Relaxed structures: P63/mmc MoSe2(0001) on Fm-3m Rb2O(111)

9 cells of MoSe2(0001) on 4 of Rb2O(111), with [2-1-10] along [10-1]; the film is strained by −4.5% and −4.5% in the plane and +2.8% along its normal. The learned potential PET-MAD placed the film on the substrate, for up to three pairs of terminations. DFT then relaxed up to 6 Å on each side of the interface, with the rest of the substrate held and the rest of the film rigid, and the same atoms of each slab alone.

The interface (36 Mo, 20 O, 40 Rb and 72 Se atoms), relaxed in r2SCAN+rVV10:
168
Lattice="9.4834 0 0 -4.7417 8.2129 0 0 0 60.48" pbc="T T F"
Rb 2.376 1.365 7.887
Rb 7.118 1.365 7.887
Rb 0.005 5.471 7.887
Rb 4.747 5.471 7.887
O -0.007 2.737 9.056
O 4.735 2.737 9.056
O -2.378 6.844 9.056
O 2.364 6.844 9.056
Rb -2.368 4.105 10.004
Rb 2.374 4.105 10.004
Rb -4.739 8.211 10.004
Rb 0.003 8.211 10.004
Rb 0 2.737 11.969
Rb 4.742 2.737 11.969
Rb -2.371 6.843 11.969
Rb 2.371 6.843 11.969
O 0 0 12.951
O 4.742 0 12.951
O -2.371 4.106 12.951
O 2.371 4.106 12.951
Rb 2.371 1.369 13.919
Rb 7.113 1.369 13.919
Rb 0 5.475 13.919
Rb 4.742 5.475 13.919
Rb 0 0 15.854
Rb 4.742 0 15.854
Rb -2.371 4.106 15.854
Rb 2.371 4.106 15.854
O 2.371 1.369 16.822
O 7.113 1.369 16.822
O 0 5.475 16.822
O 4.742 5.475 16.822
Rb 0 2.738 17.79
Rb 4.742 2.738 17.79
Rb -2.371 6.844 17.79
Rb 2.371 6.844 17.79
Rb 2.371 1.369 19.726
Rb 7.113 1.369 19.726
Rb 0 5.475 19.726
Rb 4.742 5.475 19.726
O 0 2.738 20.694
O 4.742 2.738 20.694
O -2.371 6.844 20.694
O 2.371 6.844 20.694
Rb 0.003 0.022 21.689
Rb 4.735 0.004 21.691
Rb -2.358 4.096 21.685
Rb 2.356 4.091 21.686
Rb 2.389 6.829 23.627
Rb -0.002 2.747 23.737
Rb 4.741 2.766 23.657
Rb -2.399 6.826 23.651
O 2.382 4.119 24.492
O 7.099 4.114 24.488
O -0.003 8.21 24.481
O 4.735 8.2 24.492
Rb 2.433 1.323 25.718
Rb 7.05 1.31 25.696
Rb 0.009 5.568 25.712
Rb 4.721 5.48 25.771
Se 4.637 1.834 28.949
Se -1.688 7.303 28.948
Se 1.479 7.304 28.949
Se 1.466 1.835 28.979
Se 7.806 1.835 28.984
Se -0.106 4.557 28.982
Se 3.052 4.566 28.96
Se 6.222 4.564 28.963
Se 4.636 7.311 28.961
Mo -0.104 0.913 30.685
Mo 3.059 0.916 30.668
Mo 6.213 0.915 30.67
Mo -1.689 3.658 30.686
Mo 1.48 3.657 30.684
Mo 4.636 3.655 30.672
Mo -3.266 6.393 30.672
Mo -0.105 6.397 30.669
Mo 3.056 6.393 30.672
Se 1.481 1.827 32.393
Se 4.636 1.829 32.384
Se 7.793 1.827 32.394
Se -0.104 4.574 32.394
Se 3.06 4.57 32.391
Se 6.212 4.571 32.392
Se -1.685 7.306 32.383
Se 1.475 7.306 32.385
Se 4.636 7.3 32.391
Se -0.104 0.916 35.641
Se 3.057 0.916 35.641
Se 6.218 0.916 35.641
Se -1.685 3.654 35.641
Se 1.477 3.654 35.641
Se 4.638 3.654 35.641
Se -3.265 6.391 35.641
Se -0.104 6.391 35.641
Se 3.057 6.391 35.641
Mo 1.476 1.829 37.352
Mo 4.638 1.829 37.352
Mo 7.799 1.829 37.352
Mo -0.104 4.567 37.352
Mo 3.057 4.567 37.352
Mo 6.218 4.567 37.352
Mo -1.685 7.304 37.352
Mo 1.476 7.304 37.352
Mo 4.638 7.304 37.352
Se -0.103 0.916 39.062
Se 3.058 0.916 39.062
Se 6.219 0.916 39.062
Se -1.684 3.654 39.062
Se 1.477 3.654 39.062
Se 4.638 3.654 39.062
Se -3.264 6.392 39.062
Se -0.103 6.392 39.062
Se 3.058 6.392 39.062
Se 1.473 1.831 42.391
Se 4.634 1.831 42.391
Se 7.795 1.831 42.391
Se -0.108 4.568 42.391
Se 3.053 4.568 42.391
Se 6.215 4.568 42.391
Se -1.688 7.306 42.391
Se 1.473 7.306 42.391
Se 4.634 7.306 42.391
Mo -0.108 0.918 44.1
Mo 3.053 0.918 44.1
Mo 6.214 0.918 44.1
Mo -1.688 3.656 44.1
Mo 1.473 3.656 44.1
Mo 4.634 3.656 44.1
Mo -3.269 6.394 44.1
Mo -0.108 6.394 44.1
Mo 3.053 6.394 44.1
Se 1.473 1.831 45.81
Se 4.635 1.831 45.81
Se 7.796 1.831 45.81
Se -0.107 4.569 45.81
Se 3.054 4.569 45.81
Se 6.215 4.569 45.81
Se -1.688 7.306 45.81
Se 1.473 7.306 45.81
Se 4.635 7.306 45.81
Se -0.106 0.916 49.132
Se 3.055 0.916 49.132
Se 6.217 0.916 49.132
Se -1.686 3.653 49.132
Se 1.475 3.653 49.132
Se 4.636 3.653 49.132
Se -3.267 6.391 49.132
Se -0.106 6.391 49.132
Se 3.055 6.391 49.132
Mo 1.475 1.829 50.833
Mo 4.636 1.829 50.833
Mo 7.797 1.829 50.833
Mo -0.105 4.566 50.833
Mo 3.056 4.566 50.833
Mo 6.217 4.566 50.833
Mo -1.686 7.304 50.833
Mo 1.475 7.304 50.833
Mo 4.636 7.304 50.833
Se -0.103 0.916 52.543
Se 3.058 0.916 52.543
Se 6.219 0.916 52.543
Se -1.684 3.654 52.543
Se 1.477 3.654 52.543
Se 4.638 3.654 52.543
Se -3.264 6.392 52.543
Se -0.103 6.392 52.543
Se 3.058 6.392 52.543

The strained slab of P63/mmc MoSe2(0001) alone (36 Mo and 72 Se atoms), relaxed in r2SCAN+rVV10:
108
Lattice="9.4834 0 0 -4.7417 8.2129 0 0 0 38.4" pbc="T T F"
Se 1.47 1.829 7.389
Se 4.631 1.829 7.388
Se 7.793 1.829 7.388
Se -0.11 4.567 7.388
Se 3.051 4.567 7.389
Se 6.212 4.567 7.389
Se -1.691 7.304 7.388
Se 1.47 7.304 7.389
Se 4.631 7.304 7.389
Mo -0.11 0.916 9.098
Mo 3.052 0.916 9.098
Mo 6.213 0.917 9.098
Mo -1.69 3.654 9.098
Mo 1.471 3.655 9.098
Mo 4.632 3.654 9.098
Mo -3.271 6.392 9.098
Mo -0.11 6.391 9.098
Mo 3.052 6.391 9.098
Se 1.471 1.829 10.808
Se 4.632 1.829 10.809
Se 7.793 1.829 10.809
Se -0.11 4.567 10.809
Se 3.051 4.567 10.809
Se 6.212 4.567 10.808
Se -1.69 7.304 10.809
Se 1.471 7.304 10.808
Se 4.632 7.304 10.809
Se -0.116 0.914 14.117
Se 3.046 0.914 14.117
Se 6.207 0.914 14.117
Se -1.696 3.652 14.117
Se 1.465 3.652 14.117
Se 4.626 3.652 14.117
Se -3.277 6.39 14.117
Se -0.116 6.39 14.117
Se 3.046 6.39 14.117
Mo 1.465 1.827 15.827
Mo 4.626 1.827 15.827
Mo 7.787 1.827 15.827
Mo -0.116 4.565 15.827
Mo 3.045 4.565 15.827
Mo 6.207 4.565 15.827
Mo -1.696 7.302 15.827
Mo 1.465 7.302 15.827
Mo 4.626 7.302 15.827
Se -0.115 0.914 17.537
Se 3.046 0.914 17.537
Se 6.207 0.914 17.537
Se -1.695 3.652 17.537
Se 1.466 3.652 17.537
Se 4.627 3.652 17.537
Se -3.276 6.39 17.537
Se -0.115 6.39 17.537
Se 3.046 6.39 17.537
Se 1.462 1.829 20.867
Se 4.623 1.829 20.867
Se 7.784 1.829 20.867
Se -0.119 4.566 20.867
Se 3.042 4.566 20.867
Se 6.203 4.566 20.867
Se -1.7 7.304 20.867
Se 1.462 7.304 20.867
Se 4.623 7.304 20.867
Mo -0.119 0.917 22.576
Mo 3.042 0.917 22.576
Mo 6.203 0.917 22.576
Mo -1.7 3.654 22.576
Mo 1.461 3.654 22.576
Mo 4.622 3.654 22.576
Mo -3.28 6.392 22.576
Mo -0.119 6.392 22.576
Mo 3.042 6.392 22.576
Se 1.462 1.829 24.286
Se 4.623 1.829 24.286
Se 7.784 1.829 24.286
Se -0.119 4.567 24.286
Se 3.042 4.567 24.286
Se 6.204 4.567 24.286
Se -1.699 7.305 24.286
Se 1.462 7.305 24.286
Se 4.623 7.305 24.286
Se -0.117 0.914 27.608
Se 3.044 0.914 27.608
Se 6.205 0.914 27.608
Se -1.698 3.651 27.608
Se 1.463 3.651 27.608
Se 4.625 3.651 27.608
Se -3.278 6.389 27.608
Se -0.117 6.389 27.608
Se 3.044 6.389 27.608
Mo 1.464 1.827 29.309
Mo 4.625 1.827 29.309
Mo 7.786 1.827 29.309
Mo -0.117 4.564 29.309
Mo 3.044 4.564 29.309
Mo 6.205 4.564 29.309
Mo -1.698 7.302 29.309
Mo 1.464 7.302 29.309
Mo 4.625 7.302 29.309
Se -0.115 0.915 31.019
Se 3.046 0.915 31.019
Se 6.208 0.915 31.019
Se -1.695 3.652 31.019
Se 1.466 3.652 31.019
Se 4.627 3.652 31.019
Se -3.276 6.39 31.019
Se -0.115 6.39 31.019
Se 3.046 6.39 31.019
